Relaxed structures from a DFT study of an adlayer of CH on Cu(111)

They can include metastable forms and reference structures, such as a clean host or a free molecule. Learned potentials proposed many of the starting structures, and made any amorphous part.

A slab (CCu64H), relaxed in rev-vdW-DF2 with the first 32 atoms held:
66
Lattice="10.2041 0 0 -5.102 8.837 0 0 0 22.5" pbc="T T F"
Cu 1.276 0.736 6
Cu 3.826 0.736 6
Cu 6.378 0.736 6
Cu 8.929 0.736 6
Cu 0 2.946 6
Cu 2.551 2.946 6
Cu 5.102 2.946 6
Cu 7.653 2.946 6
Cu -1.276 5.155 6
Cu 1.275 5.155 6
Cu 3.826 5.155 6
Cu 6.378 5.155 6
Cu -2.551 7.364 6
Cu 0 7.364 6
Cu 2.551 7.364 6
Cu 5.102 7.364 6
Cu 0 0 8.083
Cu 2.551 0 8.083
Cu 5.102 0 8.083
Cu 7.653 0 8.083
Cu -1.276 2.209 8.083
Cu 1.275 2.209 8.083
Cu 3.826 2.209 8.083
Cu 6.378 2.209 8.083
Cu -2.551 4.418 8.083
Cu 0 4.418 8.083
Cu 2.551 4.418 8.083
Cu 5.102 4.418 8.083
Cu -3.827 6.628 8.083
Cu -1.276 6.628 8.083
Cu 1.276 6.628 8.083
Cu 3.826 6.628 8.083
Cu -0.031 1.489 10.141
Cu 7.628 1.487 10.136
Cu -0.034 5.911 10.147
Cu 3.797 8.119 10.141
Cu 2.527 1.483 10.151
Cu 5.074 1.486 10.155
Cu -1.31 3.711 10.166
Cu 1.242 3.703 10.151
Cu 3.798 3.698 10.152
Cu 6.352 3.7 10.155
Cu -2.572 5.908 10.155
Cu 2.516 5.91 10.151
Cu 5.081 5.907 10.151
Cu -3.836 8.106 10.166
Cu -1.3 8.11 10.155
Cu 1.233 8.116 10.166
Cu 1.227 0.767 12.206
Cu 3.792 0.777 12.215
Cu 6.356 0.775 12.203
Cu 8.892 0.757 12.214
Cu 7.609 2.945 12.203
Cu -0.035 2.951 12.205
Cu 2.513 2.967 12.214
Cu 5.061 2.969 12.213
Cu 1.242 5.174 12.215
Cu 3.788 5.177 12.214
Cu 6.325 5.164 12.215
Cu 2.529 7.391 12.205
Cu 5.051 7.391 12.206
Cu -1.327 5.109 12.295
Cu -2.627 7.408 12.313
Cu 0.014 7.431 12.295
C -1.284 6.632 13.431
H -1.295 6.639 14.531

A slab (CCu64H), relaxed in rev-vdW-DF2 with the first 32 atoms held:
66
Lattice="10.2041 0 0 -5.102 8.837 0 0 0 22.5" pbc="T T F"
Cu 1.276 0.736 6
Cu 3.826 0.736 6
Cu 6.378 0.736 6
Cu 8.929 0.736 6
Cu 0 2.946 6
Cu 2.551 2.946 6
Cu 5.102 2.946 6
Cu 7.653 2.946 6
Cu -1.276 5.155 6
Cu 1.275 5.155 6
Cu 3.826 5.155 6
Cu 6.378 5.155 6
Cu -2.551 7.364 6
Cu 0 7.364 6
Cu 2.551 7.364 6
Cu 5.102 7.364 6
Cu 0 0 8.083
Cu 2.551 0 8.083
Cu 5.102 0 8.083
Cu 7.653 0 8.083
Cu -1.276 2.209 8.083
Cu 1.275 2.209 8.083
Cu 3.826 2.209 8.083
Cu 6.378 2.209 8.083
Cu -2.551 4.418 8.083
Cu 0 4.418 8.083
Cu 2.551 4.418 8.083
Cu 5.102 4.418 8.083
Cu -3.827 6.628 8.083
Cu -1.276 6.628 8.083
Cu 1.276 6.628 8.083
Cu 3.826 6.628 8.083
Cu -0.038 1.485 10.148
Cu -1.3 3.696 10.146
Cu 1.246 3.709 10.148
Cu 3.793 3.697 10.145
Cu -3.856 8.123 10.145
Cu 1.247 8.117 10.13
Cu 2.533 1.483 10.152
Cu 5.088 1.482 10.162
Cu 7.616 1.49 10.164
Cu 6.35 3.699 10.153
Cu -2.579 5.907 10.153
Cu -0.033 5.915 10.164
Cu 2.521 5.922 10.16
Cu 5.071 5.909 10.151
Cu -1.29 8.108 10.162
Cu 3.785 8.111 10.16
Cu 1.236 0.758 12.21
Cu 3.78 0.764 12.227
Cu 8.909 0.775 12.218
Cu -0.037 2.967 12.206
Cu 2.513 2.969 12.21
Cu 5.058 2.985 12.205
Cu 7.618 2.992 12.203
Cu -1.333 5.162 12.203
Cu 1.232 5.152 12.218
Cu 3.794 5.173 12.207
Cu 6.334 5.18 12.226
Cu -2.607 7.383 12.205
Cu 5.07 7.384 12.207
Cu 6.355 0.833 12.31
Cu -0.095 7.336 12.311
Cu 2.537 7.372 12.299
C 1.202 8.143 13.438
H 1.221 8.132 14.538

A slab (CCu64H), relaxed in rev-vdW-DF2 with the first 32 atoms held:
66
Lattice="10.2041 0 0 -5.102 8.837 0 0 0 22.5" pbc="T T F"
Cu 1.276 0.736 6
Cu 3.826 0.736 6
Cu 6.378 0.736 6
Cu 8.929 0.736 6
Cu 0 2.946 6
Cu 2.551 2.946 6
Cu 5.102 2.946 6
Cu 7.653 2.946 6
Cu -1.276 5.155 6
Cu 1.275 5.155 6
Cu 3.826 5.155 6
Cu 6.378 5.155 6
Cu -2.551 7.364 6
Cu 0 7.364 6
Cu 2.551 7.364 6
Cu 5.102 7.364 6
Cu 0 0 8.083
Cu 2.551 0 8.083
Cu 5.102 0 8.083
Cu 7.653 0 8.083
Cu -1.276 2.209 8.083
Cu 1.275 2.209 8.083
Cu 3.826 2.209 8.083
Cu 6.378 2.209 8.083
Cu -2.551 4.418 8.083
Cu 0 4.418 8.083
Cu 2.551 4.418 8.083
Cu 5.102 4.418 8.083
Cu -3.827 6.628 8.083
Cu -1.276 6.628 8.083
Cu 1.276 6.628 8.083
Cu 3.826 6.628 8.083
Cu -0.035 1.493 10.147
Cu 3.797 3.701 10.141
Cu 2.526 5.906 10.136
Cu 5.071 5.907 10.141
Cu 2.516 1.491 10.152
Cu 5.08 1.488 10.151
Cu 7.632 1.489 10.155
Cu -1.3 3.692 10.154
Cu 1.233 3.698 10.165
Cu 6.368 3.687 10.166
Cu -2.575 5.902 10.151
Cu -0.028 5.905 10.155
Cu -3.86 8.122 10.152
Cu -1.304 8.117 10.152
Cu 1.25 8.118 10.155
Cu 3.792 8.129 10.166
Cu 6.325 0.746 12.215
Cu 1.241 0.756 12.215
Cu 3.788 0.759 12.213
Cu 2.529 2.973 12.205
Cu 5.051 2.972 12.206
Cu -1.31 5.196 12.216
Cu 1.254 5.194 12.203
Cu 3.789 5.176 12.214
Cu 6.329 5.186 12.206
Cu -2.59 7.386 12.214
Cu -0.042 7.388 12.213
Cu 2.506 7.363 12.203
Cu 5.067 7.37 12.205
Cu 8.877 0.69 12.294
Cu 0.014 3.014 12.294
Cu 7.577 2.99 12.313
C 8.922 2.214 13.43
H 8.913 2.22 14.53

A slab (C4Cu64H4), relaxed in rev-vdW-DF2 with the first 32 atoms held:
72
Lattice="10.2041 0 0 -5.102 8.837 0 0 0 22.5" pbc="T T F"
Cu 1.276 0.736 6
Cu 3.826 0.736 6
Cu 6.378 0.736 6
Cu 8.929 0.736 6
Cu 0 2.946 6
Cu 2.551 2.946 6
Cu 5.102 2.946 6
Cu 7.653 2.946 6
Cu -1.276 5.155 6
Cu 1.275 5.155 6
Cu 3.826 5.155 6
Cu 6.378 5.155 6
Cu -2.551 7.364 6
Cu 0 7.364 6
Cu 2.551 7.364 6
Cu 5.102 7.364 6
Cu 0 0 8.083
Cu 2.551 0 8.083
Cu 5.102 0 8.083
Cu 7.653 0 8.083
Cu -1.276 2.209 8.083
Cu 1.275 2.209 8.083
Cu 3.826 2.209 8.083
Cu 6.378 2.209 8.083
Cu -2.551 4.418 8.083
Cu 0 4.418 8.083
Cu 2.551 4.418 8.083
Cu 5.102 4.418 8.083
Cu -3.827 6.628 8.083
Cu -1.276 6.628 8.083
Cu 1.276 6.628 8.083
Cu 3.826 6.628 8.083
Cu -0.018 1.48 10.146
Cu 2.54 1.479 10.146
Cu 5.084 1.48 10.145
Cu 7.642 1.479 10.146
Cu 1.261 3.694 10.145
Cu 6.363 3.694 10.145
Cu -2.569 5.898 10.146
Cu -0.011 5.897 10.146
Cu 2.533 5.898 10.146
Cu 5.091 5.897 10.146
Cu -1.29 8.113 10.145
Cu 3.812 8.113 10.145
Cu -1.292 3.692 10.179
Cu 3.81 3.692 10.179
Cu -3.843 8.11 10.179
Cu 1.259 8.11 10.179
Cu 1.248 0.711 12.273
Cu 6.35 0.711 12.273
Cu 3.799 0.752 12.256
Cu 8.901 0.752 12.257
Cu -0.054 2.977 12.266
Cu 2.559 2.983 12.273
Cu 5.048 2.977 12.266
Cu 7.661 2.983 12.273
Cu -1.303 5.129 12.273
Cu 3.799 5.129 12.273
Cu 1.248 5.171 12.256
Cu 6.35 5.171 12.256
Cu -2.605 7.395 12.266
Cu 0.008 7.401 12.273
Cu 2.497 7.395 12.266
Cu 5.111 7.401 12.273
C 1.256 2.221 13.418
C 6.358 2.221 13.418
C -1.295 6.639 13.418
C 3.807 6.639 13.418
H 1.263 2.216 14.516
H 6.365 2.217 14.516
H -1.288 6.635 14.516
H 3.814 6.635 14.516

A slab (C4Cu64H4), relaxed in rev-vdW-DF2 with the first 32 atoms held:
72
Lattice="10.2041 0 0 -5.102 8.837 0 0 0 22.5" pbc="T T F"
Cu 1.276 0.736 6
Cu 3.826 0.736 6
Cu 6.378 0.736 6
Cu 8.929 0.736 6
Cu 0 2.946 6
Cu 2.551 2.946 6
Cu 5.102 2.946 6
Cu 7.653 2.946 6
Cu -1.276 5.155 6
Cu 1.275 5.155 6
Cu 3.826 5.155 6
Cu 6.378 5.155 6
Cu -2.551 7.364 6
Cu 0 7.364 6
Cu 2.551 7.364 6
Cu 5.102 7.364 6
Cu 0 0 8.083
Cu 2.551 0 8.083
Cu 5.102 0 8.083
Cu 7.653 0 8.083
Cu -1.276 2.209 8.083
Cu 1.275 2.209 8.083
Cu 3.826 2.209 8.083
Cu 6.378 2.209 8.083
Cu -2.551 4.418 8.083
Cu 0 4.418 8.083
Cu 2.551 4.418 8.083
Cu 5.102 4.418 8.083
Cu -3.827 6.628 8.083
Cu -1.276 6.628 8.083
Cu 1.276 6.628 8.083
Cu 3.826 6.628 8.083
Cu 2.538 1.488 10.142
Cu 2.531 5.896 10.143
Cu 5.093 5.897 10.148
Cu -1.289 8.124 10.145
Cu -0.019 1.494 10.171
Cu 5.087 1.488 10.152
Cu 7.639 1.493 10.164
Cu -1.288 3.679 10.175
Cu 1.249 3.689 10.153
Cu 3.809 3.699 10.174
Cu 6.373 3.689 10.156
Cu -2.561 5.895 10.152
Cu -0.021 5.893 10.153
Cu -3.859 8.12 10.164
Cu 1.271 8.118 10.175
Cu 3.809 8.116 10.152
Cu 3.797 0.735 12.246
Cu 8.898 0.723 12.232
Cu 2.571 2.983 12.248
Cu 1.255 5.19 12.222
Cu 6.343 5.186 12.234
Cu -2.562 7.379 12.192
Cu -0.046 7.378 12.195
Cu 1.262 0.692 12.276
Cu 6.332 0.692 12.29
Cu 5.035 2.974 12.268
Cu 3.796 5.131 12.273
Cu -1.303 5.238 12.292
Cu 2.481 7.389 12.291
Cu 5.122 7.402 12.281
Cu -0.014 2.962 12.362
Cu 7.621 2.962 12.364
C 3.817 6.638 13.426
C 1.345 2.184 13.453
C 6.288 2.184 13.469
C -1.3 3.784 13.521
H 3.827 6.633 14.524
H 1.397 2.177 14.55
H 6.237 2.2 14.566
H -1.293 3.789 14.619

A slab (C4Cu64H4), relaxed in rev-vdW-DF2 with the first 32 atoms held:
72
Lattice="10.2041 0 0 -5.102 8.837 0 0 0 22.5" pbc="T T F"
Cu 1.276 0.736 6
Cu 3.826 0.736 6
Cu 6.378 0.736 6
Cu 8.929 0.736 6
Cu 0 2.946 6
Cu 2.551 2.946 6
Cu 5.102 2.946 6
Cu 7.653 2.946 6
Cu -1.276 5.155 6
Cu 1.275 5.155 6
Cu 3.826 5.155 6
Cu 6.378 5.155 6
Cu -2.551 7.364 6
Cu 0 7.364 6
Cu 2.551 7.364 6
Cu 5.102 7.364 6
Cu 0 0 8.083
Cu 2.551 0 8.083
Cu 5.102 0 8.083
Cu 7.653 0 8.083
Cu -1.276 2.209 8.083
Cu 1.275 2.209 8.083
Cu 3.826 2.209 8.083
Cu 6.378 2.209 8.083
Cu -2.551 4.418 8.083
Cu 0 4.418 8.083
Cu 2.551 4.418 8.083
Cu 5.102 4.418 8.083
Cu -3.827 6.628 8.083
Cu -1.276 6.628 8.083
Cu 1.276 6.628 8.083
Cu 3.826 6.628 8.083
Cu -1.293 3.692 10.107
Cu 3.809 3.692 10.107
Cu -3.844 8.11 10.107
Cu 1.258 8.111 10.107
Cu -0.015 1.488 10.171
Cu 2.528 1.485 10.169
Cu 5.087 1.488 10.171
Cu 7.63 1.486 10.169
Cu 1.255 3.687 10.171
Cu 6.356 3.687 10.171
Cu -2.566 5.907 10.171
Cu -0.023 5.904 10.169
Cu 2.536 5.907 10.171
Cu 5.079 5.904 10.169
Cu -1.296 8.105 10.171
Cu 3.806 8.105 10.171
Cu 1.243 0.798 12.274
Cu 3.796 0.754 12.28
Cu 6.345 0.799 12.273
Cu 8.897 0.754 12.28
Cu 2.481 2.941 12.273
Cu 7.583 2.942 12.274
Cu -0.015 2.954 12.29
Cu 5.086 2.954 12.291
Cu -1.307 5.217 12.274
Cu 1.245 5.172 12.28
Cu 3.794 5.217 12.273
Cu 6.347 5.173 12.28
Cu -2.566 7.372 12.29
Cu -0.07 7.36 12.274
Cu 2.535 7.373 12.291
Cu 5.031 7.36 12.274
C -1.338 3.717 13.431
C 3.763 3.718 13.431
C -3.889 8.135 13.431
C 1.213 8.137 13.431
H -1.354 3.726 14.529
H 3.744 3.728 14.529
H -3.906 8.145 14.529
H 1.195 8.148 14.529

A slab (C4Cu64H4), relaxed in rev-vdW-DF2 with the first 32 atoms held:
72
Lattice="10.2041 0 0 -5.102 8.837 0 0 0 22.5" pbc="T T F"
Cu 1.276 0.736 6
Cu 3.826 0.736 6
Cu 6.378 0.736 6
Cu 8.929 0.736 6
Cu 0 2.946 6
Cu 2.551 2.946 6
Cu 5.102 2.946 6
Cu 7.653 2.946 6
Cu -1.276 5.155 6
Cu 1.275 5.155 6
Cu 3.826 5.155 6
Cu 6.378 5.155 6
Cu -2.551 7.364 6
Cu 0 7.364 6
Cu 2.551 7.364 6
Cu 5.102 7.364 6
Cu 0 0 8.083
Cu 2.551 0 8.083
Cu 5.102 0 8.083
Cu 7.653 0 8.083
Cu -1.276 2.209 8.083
Cu 1.275 2.209 8.083
Cu 3.826 2.209 8.083
Cu 6.378 2.209 8.083
Cu -2.551 4.418 8.083
Cu 0 4.418 8.083
Cu 2.551 4.418 8.083
Cu 5.102 4.418 8.083
Cu -3.827 6.628 8.083
Cu -1.276 6.628 8.083
Cu 1.276 6.628 8.083
Cu 3.826 6.628 8.083
Cu 5.087 1.48 10.146
Cu -1.306 3.685 10.144
Cu 1.259 3.692 10.148
Cu 2.535 5.898 10.146
Cu -3.857 8.104 10.143
Cu -1.292 8.111 10.148
Cu -0.007 1.489 10.165
Cu 2.54 1.482 10.152
Cu 7.646 1.492 10.173
Cu 3.829 3.7 10.161
Cu 6.38 3.69 10.173
Cu -2.558 5.908 10.165
Cu -0.011 5.901 10.152
Cu 5.095 5.911 10.173
Cu 1.278 8.118 10.161
Cu 3.829 8.108 10.172
Cu 8.897 0.739 12.236
Cu 2.514 2.957 12.185
Cu 6.346 5.158 12.236
Cu -0.037 7.375 12.185
Cu 3.795 0.747 12.251
Cu 6.335 0.686 12.261
Cu 1.251 0.81 12.266
Cu 0.013 2.944 12.268
Cu 5.014 2.962 12.274
Cu 3.784 5.105 12.262
Cu -1.3 5.228 12.265
Cu 1.243 5.166 12.251
Cu -2.538 7.362 12.268
Cu 2.463 7.381 12.274
Cu 7.629 2.951 12.456
Cu 5.077 7.369 12.455
C 6.236 2.135 13.48
C -1.185 3.786 13.484
C 3.685 6.554 13.48
C -3.737 8.204 13.484
H 6.155 2.094 14.575
H -1.099 3.831 14.578
H 3.605 6.513 14.575
H -3.651 8.249 14.578

A slab (C6Cu64H6), relaxed in rev-vdW-DF2 with the first 32 atoms held:
76
Lattice="10.2041 0 0 -5.102 8.837 0 0 0 22.5" pbc="T T F"
Cu 1.276 0.736 6
Cu 3.826 0.736 6
Cu 6.378 0.736 6
Cu 8.929 0.736 6
Cu 0 2.946 6
Cu 2.551 2.946 6
Cu 5.102 2.946 6
Cu 7.653 2.946 6
Cu -1.276 5.155 6
Cu 1.275 5.155 6
Cu 3.826 5.155 6
Cu 6.378 5.155 6
Cu -2.551 7.364 6
Cu 0 7.364 6
Cu 2.551 7.364 6
Cu 5.102 7.364 6
Cu 0 0 8.083
Cu 2.551 0 8.083
Cu 5.102 0 8.083
Cu 7.653 0 8.083
Cu -1.276 2.209 8.083
Cu 1.275 2.209 8.083
Cu 3.826 2.209 8.083
Cu 6.378 2.209 8.083
Cu -2.551 4.418 8.083
Cu 0 4.418 8.083
Cu 2.551 4.418 8.083
Cu 5.102 4.418 8.083
Cu -3.827 6.628 8.083
Cu -1.276 6.628 8.083
Cu 1.276 6.628 8.083
Cu 3.826 6.628 8.083
Cu 0.008 1.473 10.142
Cu 2.526 1.462 10.114
Cu 1.226 3.669 10.099
Cu 3.758 3.712 10.12
Cu 6.367 3.695 10.149
Cu 2.526 5.921 10.132
Cu 1.243 8.106 10.117
Cu 3.863 8.134 10.123
Cu 7.627 1.412 10.243
Cu 5.065 1.512 10.154
Cu -1.287 3.647 10.176
Cu -2.54 5.921 10.161
Cu 0.006 5.895 10.176
Cu 5.09 5.865 10.168
Cu -3.8 8.113 10.19
Cu -1.274 8.112 10.207
Cu 1.417 2.303 12.22
Cu 4.921 3.161 12.204
Cu -1.191 5.193 12.181
Cu 4.997 7.257 12.185
Cu 2.66 7.684 12.172
Cu 6.064 0.679 12.27
Cu 9.12 0.87 12.323
Cu 7.319 2.8 12.256
Cu 3.554 1.161 12.409
Cu 1.297 4.678 12.367
Cu 3.645 5.237 12.37
Cu 6.452 5.233 12.359
Cu 0.408 6.994 12.614
Cu -1.997 7.415 12.663
C 3.02 3.348 12.848
Cu 1.298 0.053 13.222
C -0.497 8.585 13.23
Cu -0.722 3.16 13.308
C 2.098 6.208 13.252
C -2.35 4.24 13.429
C -3.736 6.945 13.399
C 0.243 1.569 13.626
H 3.003 3.297 13.957
H -0.449 8.697 14.331
H 2.215 6.206 14.351
H -3.813 6.604 14.447
H -2.579 4.49 14.477
H 0.275 1.529 14.737

A slab (C6Cu64H6), relaxed in rev-vdW-DF2 with the first 32 atoms held:
76
Lattice="10.2041 0 0 -5.102 8.837 0 0 0 22.5" pbc="T T F"
Cu 1.276 0.736 6
Cu 3.826 0.736 6
Cu 6.378 0.736 6
Cu 8.929 0.736 6
Cu 0 2.946 6
Cu 2.551 2.946 6
Cu 5.102 2.946 6
Cu 7.653 2.946 6
Cu -1.276 5.155 6
Cu 1.275 5.155 6
Cu 3.826 5.155 6
Cu 6.378 5.155 6
Cu -2.551 7.364 6
Cu 0 7.364 6
Cu 2.551 7.364 6
Cu 5.102 7.364 6
Cu 0 0 8.083
Cu 2.551 0 8.083
Cu 5.102 0 8.083
Cu 7.653 0 8.083
Cu -1.276 2.209 8.083
Cu 1.275 2.209 8.083
Cu 3.826 2.209 8.083
Cu 6.378 2.209 8.083
Cu -2.551 4.418 8.083
Cu 0 4.418 8.083
Cu 2.551 4.418 8.083
Cu 5.102 4.418 8.083
Cu -3.827 6.628 8.083
Cu -1.276 6.628 8.083
Cu 1.276 6.628 8.083
Cu 3.826 6.628 8.083
Cu 0.03 1.46 10.121
Cu 2.545 1.474 10.148
Cu 1.235 3.682 10.072
Cu 3.748 3.719 10.082
Cu -2.548 5.864 10.109
Cu 2.511 5.954 10.134
Cu -1.232 8.132 10.146
Cu 7.656 1.43 10.206
Cu 5.084 1.528 10.244
Cu -1.269 3.605 10.175
Cu 6.384 3.65 10.168
Cu 5.07 5.845 10.211
Cu -0.017 5.89 10.175
Cu -3.798 8.104 10.187
Cu 1.25 8.131 10.163
Cu 3.844 8.114 10.163
Cu -2.367 7.224 12.149
Cu 1.248 2.448 12.194
Cu 4.816 3.415 12.184
Cu -1.231 5.079 12.174
Cu 5.182 7.301 12.182
Cu 9.308 0.83 12.327
Cu 1.205 4.807 12.27
Cu 6.452 5.153 12.25
Cu 3.512 5.458 12.407
Cu 2.647 7.843 12.392
Cu 7.09 2.607 12.482
Cu 0.155 7.08 12.52
Cu 5.656 0.605 12.604
Cu 3.463 1.575 12.625
C 2.904 3.529 12.893
Cu 1.583 0.192 13.115
C -1.289 8.546 13.098
C 7.514 0.813 13.196
C 1.861 6.333 13.243
Cu -0.875 3.049 13.448
C 7.756 4.215 13.406
C 0.338 1.552 13.68
H 2.829 3.576 13.999
H -1.207 8.372 14.194
H 7.571 0.773 14.301
H 1.907 6.246 14.345
H 7.474 4.521 14.43
H 0.388 1.457 14.784

A slab (C6Cu64H6), relaxed in rev-vdW-DF2 with the first 32 atoms held:
76
Lattice="10.2041 0 0 -5.102 8.837 0 0 0 22.5" pbc="T T F"
Cu 1.276 0.736 6
Cu 3.826 0.736 6
Cu 6.378 0.736 6
Cu 8.929 0.736 6
Cu 0 2.946 6
Cu 2.551 2.946 6
Cu 5.102 2.946 6
Cu 7.653 2.946 6
Cu -1.276 5.155 6
Cu 1.275 5.155 6
Cu 3.826 5.155 6
Cu 6.378 5.155 6
Cu -2.551 7.364 6
Cu 0 7.364 6
Cu 2.551 7.364 6
Cu 5.102 7.364 6
Cu 0 0 8.083
Cu 2.551 0 8.083
Cu 5.102 0 8.083
Cu 7.653 0 8.083
Cu -1.276 2.209 8.083
Cu 1.275 2.209 8.083
Cu 3.826 2.209 8.083
Cu 6.378 2.209 8.083
Cu -2.551 4.418 8.083
Cu 0 4.418 8.083
Cu 2.551 4.418 8.083
Cu 5.102 4.418 8.083
Cu -3.827 6.628 8.083
Cu -1.276 6.628 8.083
Cu 1.276 6.628 8.083
Cu 3.826 6.628 8.083
Cu 2.484 1.474 10.127
Cu 5.106 1.466 10.148
Cu 7.679 1.466 10.14
Cu 3.821 3.654 10.087
Cu 6.387 3.703 10.116
Cu -2.542 5.909 10.149
Cu -0.024 5.922 10.13
Cu 1.274 8.093 10.129
Cu -1.322 8.158 10.115
Cu -0.01 1.496 10.198
Cu -1.224 3.705 10.188
Cu 1.283 3.692 10.153
Cu 2.553 5.888 10.247
Cu 5.092 5.851 10.184
Cu -3.894 8.111 10.162
Cu 3.81 8.094 10.222
Cu 7.534 2.932 12.111
Cu 6.381 0.749 12.176
Cu 3.684 0.962 12.25
Cu 5.158 2.985 12.225
Cu 0.96 4.992 12.22
Cu -2.524 7.532 12.162
Cu -0.145 7.655 12.176
Cu 3.324 4.564 12.307
Cu 8.878 0.974 12.412
Cu 1.614 2.47 12.396
Cu 6.513 5.154 12.353
Cu 4.606 6.69 12.449
Cu 2.248 7.182 12.502
C 3.457 2.737 13.098
Cu -4.391 8.741 13.097
Cu -1.23 5.725 13.227
Cu -0.61 3.367 13.287
C 0.598 6.459 13.449
C -3.866 6.847 13.354
C 3.718 8.131 13.386
C 0.233 1.706 13.545
C -2.369 4.199 13.522
H 3.421 2.727 14.205
H -3.798 6.671 14.44
H 7.398 4.074 14.53
H 0.817 6.544 14.525
H 3.631 8.195 14.486
H 0.263 1.59 14.652

A slab (C8Cu64H8), relaxed in rev-vdW-DF2 with the first 32 atoms held:
80
Lattice="10.2041 0 0 -5.102 8.837 0 0 0 22.5" pbc="T T F"
Cu 1.276 0.736 6
Cu 3.826 0.736 6
Cu 6.378 0.736 6
Cu 8.929 0.736 6
Cu 0 2.946 6
Cu 2.551 2.946 6
Cu 5.102 2.946 6
Cu 7.653 2.946 6
Cu -1.276 5.155 6
Cu 1.275 5.155 6
Cu 3.826 5.155 6
Cu 6.378 5.155 6
Cu -2.551 7.364 6
Cu 0 7.364 6
Cu 2.551 7.364 6
Cu 5.102 7.364 6
Cu 0 0 8.083
Cu 2.551 0 8.083
Cu 5.102 0 8.083
Cu 7.653 0 8.083
Cu -1.276 2.209 8.083
Cu 1.275 2.209 8.083
Cu 3.826 2.209 8.083
Cu 6.378 2.209 8.083
Cu -2.551 4.418 8.083
Cu 0 4.418 8.083
Cu 2.551 4.418 8.083
Cu 5.102 4.418 8.083
Cu -3.827 6.628 8.083
Cu -1.276 6.628 8.083
Cu 1.276 6.628 8.083
Cu 3.826 6.628 8.083
Cu 0.077 1.514 10.139
Cu 5.119 1.459 10.147
Cu 2.568 1.556 10.15
Cu 1.251 3.795 10.138
Cu -2.604 5.823 10.099
Cu -0.019 5.936 10.133
Cu -3.862 8.087 10.127
Cu -1.351 8.133 10.128
Cu 1.225 8.116 10.104
Cu 3.863 8.136 10.129
Cu 7.682 1.424 10.247
Cu -1.284 3.623 10.155
Cu 6.375 3.606 10.154
Cu 5.097 5.826 10.187
Cu 2.573 5.961 10.241
Cu 3.811 3.678 10.308
Cu -1.304 5.197 12.074
Cu -2.673 7.139 12.188
Cu 5.064 7.312 12.235
Cu -0.226 7.462 12.235
Cu 2.55 8.075 12.169
Cu 1.654 0.535 12.281
Cu 1.869 2.981 12.347
Cu 9.416 0.915 12.381
Cu 3.905 1.645 12.415
Cu 6.406 4.831 12.385
Cu 1.094 5.363 12.388
C -1.663 8.645 13.006
Cu 4.168 4.035 13.117
Cu 5.919 0.624 13.173
Cu 7.333 2.532 13.228
Cu -0.493 3.28 13.261
C 0.682 1.763 13.413
Cu 3.144 6.133 13.435
C 1.327 7.131 13.394
C 7.867 0.648 13.523
C 5.372 2.542 13.479
C -2.155 4.297 13.515
C 5.059 5.821 13.482
C 2.288 4.359 13.621
H -1.709 8.593 14.114
H 0.878 1.534 14.478
H -2.306 4.749 14.512
H 5.483 5.949 14.496
H 1.145 7.211 14.48
H 8.089 0.34 14.56
H 5.287 2.651 14.587
H 1.965 4.209 14.666

A slab (C8Cu64H8), relaxed in rev-vdW-DF2 with the first 32 atoms held:
80
Lattice="10.2041 0 0 -5.102 8.837 0 0 0 22.5" pbc="T T F"
Cu 1.276 0.736 6
Cu 3.826 0.736 6
Cu 6.378 0.736 6
Cu 8.929 0.736 6
Cu 0 2.946 6
Cu 2.551 2.946 6
Cu 5.102 2.946 6
Cu 7.653 2.946 6
Cu -1.276 5.155 6
Cu 1.275 5.155 6
Cu 3.826 5.155 6
Cu 6.378 5.155 6
Cu -2.551 7.364 6
Cu 0 7.364 6
Cu 2.551 7.364 6
Cu 5.102 7.364 6
Cu 0 0 8.083
Cu 2.551 0 8.083
Cu 5.102 0 8.083
Cu 7.653 0 8.083
Cu -1.276 2.209 8.083
Cu 1.275 2.209 8.083
Cu 3.826 2.209 8.083
Cu 6.378 2.209 8.083
Cu -2.551 4.418 8.083
Cu 0 4.418 8.083
Cu 2.551 4.418 8.083
Cu 5.102 4.418 8.083
Cu -3.827 6.628 8.083
Cu -1.276 6.628 8.083
Cu 1.276 6.628 8.083
Cu 3.826 6.628 8.083
Cu 0.066 1.481 10.112
Cu 2.589 1.463 10.126
Cu 1.252 3.678 10.089
Cu 3.757 3.726 10.08
Cu 2.496 5.965 10.137
Cu 3.845 8.127 10.143
Cu 7.671 1.447 10.227
Cu 5.103 1.508 10.212
Cu -1.287 3.617 10.159
Cu -0.037 5.847 10.157
Cu 5.057 5.831 10.197
Cu -2.589 5.872 10.152
Cu -3.793 8.117 10.192
Cu -1.251 8.106 10.171
Cu 1.245 8.143 10.155
Cu 6.35 3.645 10.289
Cu 1.621 2.389 12.223
Cu -1.316 5.028 12.186
Cu 5.024 7.294 12.157
Cu 9.372 0.776 12.254
Cu 3.669 0.879 12.324
Cu 4.468 3.296 12.295
Cu 1.125 4.754 12.333
Cu 0.19 7.018 12.341
Cu -2.277 7.273 12.294
Cu 6.289 5.159 12.447
Cu 3.47 5.501 12.445
Cu 2.626 7.894 12.356
C 2.717 3.796 13.104
C 1.82 6.373 13.23
Cu 1.393 0.086 13.269
Cu 5.907 0.368 13.259
Cu 6.647 2.631 13.312
Cu -1.164 2.852 13.283
C -0.937 8.173 13.437
C 7.804 0.972 13.477
C 7.711 4.249 13.515
C -3.845 6.94 13.45
C 0.413 1.705 13.552
C 4.819 1.944 13.607
H 2.681 3.701 14.204
H 1.794 6.355 14.333
H 8.084 0.698 14.514
H -2.487 4.672 14.537
H -3.834 6.676 14.521
H -1.124 8.118 14.522
H 4.399 1.975 14.627
H 0.423 1.859 14.654
